Relaxed structures from a DFT study of the aqueous equilibrium [PtCl3(H2O)]⁻ ⇌ [PtCl3(OH)]²⁻ + H⁺

They can include metastable forms and fragments. Learned potentials proposed many of the starting structures.

A dissolved species (3 Cl, 2 H, 1 O and 1 Pt atoms, charge -1, singlet), relaxed in B3LYP-D4 in a continuum of water:
7
pbc="F F F"
Pt -0.525 -0.395 -0.301
Cl -0.879 -1.339 1.817
Cl -1.944 -1.895 -1.32
Cl -0.025 0.67 -2.332
O 0.741 1.015 0.644
H 1.463 1.304 0.057
H 1.169 0.64 1.435

A dissolved species (3 Cl and 1 Pt atoms, charge -1, singlet), relaxed in B3LYP-D4 in a continuum of water:
4
pbc="F F F"
Pt -0.148 -0.386 0.192
Cl 0.581 1.524 -0.757
Cl 1.699 -1.648 -0.423
Cl -2.133 0.51 0.988

A dissolved species with 12 outer waters (3 Cl, 26 H, 13 O and 1 Pt atoms, charge -1, singlet), relaxed in B3LYP-D4 in a continuum of water:
43
pbc="F F F"
Pt 0.08 -1.55 -0.426
Cl -2.269 -1.756 -0.424
Cl 0.292 -3.65 -1.382
Cl 2.414 -1.291 -0.39
O -0.127 0.391 0.303
H 0.725 0.899 0.449
H -0.658 0.467 1.153
O -3.498 1.165 0.459
H -3.164 0.332 0.068
H -3.179 1.855 -0.145
O -0.901 1.584 -2.167
H -0.805 1.244 -1.255
H -1.411 0.885 -2.639
O 0.32 -2.997 2.821
H 0.317 -3.15 1.861
H 0.956 -2.244 2.928
O 2.607 3.09 -1.656
H 2.035 3.827 -1.92
H 2.321 2.332 -2.218
O -2.206 -1.917 2.922
H -2.48 -2.058 1.998
H -1.302 -2.323 2.957
O 2.033 1.894 0.722
H 2.791 1.294 0.799
H 2.214 2.418 -0.103
O -1.612 0.709 2.471
H -2.369 1.023 1.926
H -1.849 -0.219 2.731
O 0.415 -1.59 -4.07
H 0.483 -2.234 -3.34
H 0.921 -0.811 -3.753
O 1.633 0.768 -2.885
H 0.717 1.062 -2.644
H 1.915 0.212 -2.134
O -2.116 -0.561 -3.491
H -2.354 -1.042 -2.677
H -1.258 -0.967 -3.762
O 0.929 1.558 3.324
H -0.006 1.358 3.107
H 1.293 1.915 2.49
O 2.13 -0.932 2.926
H 1.698 -0.06 3.097
H 2.322 -0.932 1.97

A dissolved species with 12 outer waters (3 Cl, 26 H, 13 O and 1 Pt atoms, charge -1, singlet), relaxed in B3LYP-D4 in a continuum of water:
43
pbc="F F F"
Pt 1.702 -1.37 -0.256
Cl 0.867 -1.677 1.924
Cl 0.483 -3.185 -1.049
Cl 2.599 -0.997 -2.399
O 2.755 0.298 0.416
H 3.615 0.438 -0.076
H 2.994 0.284 1.4
O -1.294 -1.604 -5.963
H -0.744 -2.336 -6.279
H -0.972 -1.428 -5.05
O -5.537 -0.163 -1.299
H -4.685 -0.12 -0.799
H -6.174 -0.53 -0.668
O -2.088 -2.447 0.768
H -1.512 -2.779 0.051
H -1.434 -2.193 1.445
O -0.449 -1.028 -3.368
H 0.52 -0.896 -3.328
H -0.578 -1.794 -2.778
O -2.956 1.556 2.24
H -3.335 1.147 3.033
H -1.975 1.493 2.36
O -1.251 1.13 -1.704
H -0.973 0.399 -2.296
H -1.921 0.722 -1.103
O 3.447 0.326 2.941
H 3.123 -0.506 3.321
H 2.892 1.03 3.369
O 1.826 2.275 3.917
H 1.017 1.997 3.417
H 1.59 2.191 4.853
O -3.116 -0.005 -0.017
H -3.118 0.537 0.81
H -2.765 -0.888 0.252
O 0.663 2.2 -0.068
H 1.436 1.602 -0.035
H 0.027 1.777 -0.7
O -0.227 1.369 2.346
H 0.015 0.423 2.289
H 0.053 1.733 1.461
O 4.992 0.668 -0.987
H 4.731 0.147 -1.767
H 5.76 0.201 -0.622

A dissolved species (3 Cl, 1 H, 1 O and 1 Pt atoms, charge -2, singlet), relaxed in B3LYP-D4 in a continuum of water:
6
pbc="F F F"
Pt -0.186 0.333 0.012
Cl -0.816 2.494 -0.737
Cl 1.27 0.015 -1.814
Cl -1.606 0.516 1.888
O 0.353 -1.522 0.658
H 0.985 -1.836 -0.007

A dissolved species with 12 outer waters (3 Cl, 25 H, 13 O and 1 Pt atoms, charge -2, singlet), relaxed in B3LYP-D4 in a continuum of water:
42
pbc="F F F"
Pt 0.772 1.372 -1.319
Cl 0.877 3.594 -2.129
Cl 0.799 0.517 -3.499
Cl 0.657 2.097 0.931
O 0.7 -0.534 -0.64
H 0.634 -1.111 -1.418
O -0.852 -1.02 3.556
H -0.891 -1.918 3.916
H -1.081 -1.118 2.594
O 2.561 4.723 0.38
H 2.14 4.571 -0.489
H 2.176 4.006 0.913
O -2.58 2.271 0.258
H -2.514 2.928 -0.477
H -1.659 2.167 0.563
O -1.853 -1.293 -2.796
H -2.35 -0.855 -2.068
H -1.148 -0.663 -3.037
O 1.722 -0.124 3.115
H 0.828 -0.467 3.36
H 1.523 0.598 2.489
O -2.268 4.048 -1.828
H -1.296 3.993 -1.949
H -2.432 4.967 -1.567
O -1.307 -1.29 0.912
H -2.126 -1.012 0.449
H -0.565 -0.934 0.339
O -0.239 -3.51 -2.09
H -0.837 -2.745 -2.241
H -0.096 -3.549 -1.12
O 0.166 -3.644 0.745
H 1.003 -3.147 0.885
H -0.517 -2.949 0.874
O 2.344 -1.822 0.987
H 1.802 -1.292 0.333
H 2.214 -1.322 1.827
O -3.279 -0.165 -0.676
H -4.242 -0.259 -0.633
H -3.078 0.761 -0.373
O 4.943 -1.638 0.148
H 5.338 -2.508 0.308
H 4.01 -1.724 0.468

A dissolved species with 12 outer waters (3 Cl, 25 H, 13 O and 1 Pt atoms, charge -2, singlet), relaxed in B3LYP-D4 in a continuum of water:
42
pbc="F F F"
Pt 0.948 0.727 -2.698
Cl 1.826 2.694 -3.657
Cl -0.627 0.497 -4.42
Cl 2.468 0.926 -0.9
O 0.186 -0.992 -1.904
H -0.369 -1.369 -2.606
O -3.796 0.494 -1.144
H -4.403 0.914 -0.517
H -3.335 1.247 -1.601
O 2.932 -1.584 1.114
H 2.225 -1.397 1.778
H 2.9 -0.81 0.518
O 1.624 -3.024 -0.897
H 1.119 -2.264 -1.299
H 2.129 -2.607 -0.161
O -0.086 -4.589 0.495
H 0.528 -4.044 -0.071
H -0.723 -4.975 -0.124
O 0.067 1.241 1.238
H -0.585 0.611 0.828
H 0.842 1.187 0.642
O -1.19 -2.505 1.961
H -0.832 -3.281 1.467
H -1.419 -1.852 1.256
O 1.344 4.617 -1.189
H 1.545 4.045 -1.963
H 1.174 5.492 -1.57
O -1.542 -0.571 0.054
H -2.376 -0.225 -0.341
H -0.914 -0.734 -0.713
O -0.979 3.448 -0.226
H -0.162 3.895 -0.552
H -0.648 2.717 0.34
O -2.364 2.458 -2.367
H -1.756 1.948 -2.936
H -1.804 2.801 -1.623
O 0.869 -0.941 2.857
H 0.142 -1.566 2.598
H 0.617 -0.097 2.417
O 1.223 -0.691 5.572
H 2.101 -1.06 5.746
H 1.102 -0.786 4.596
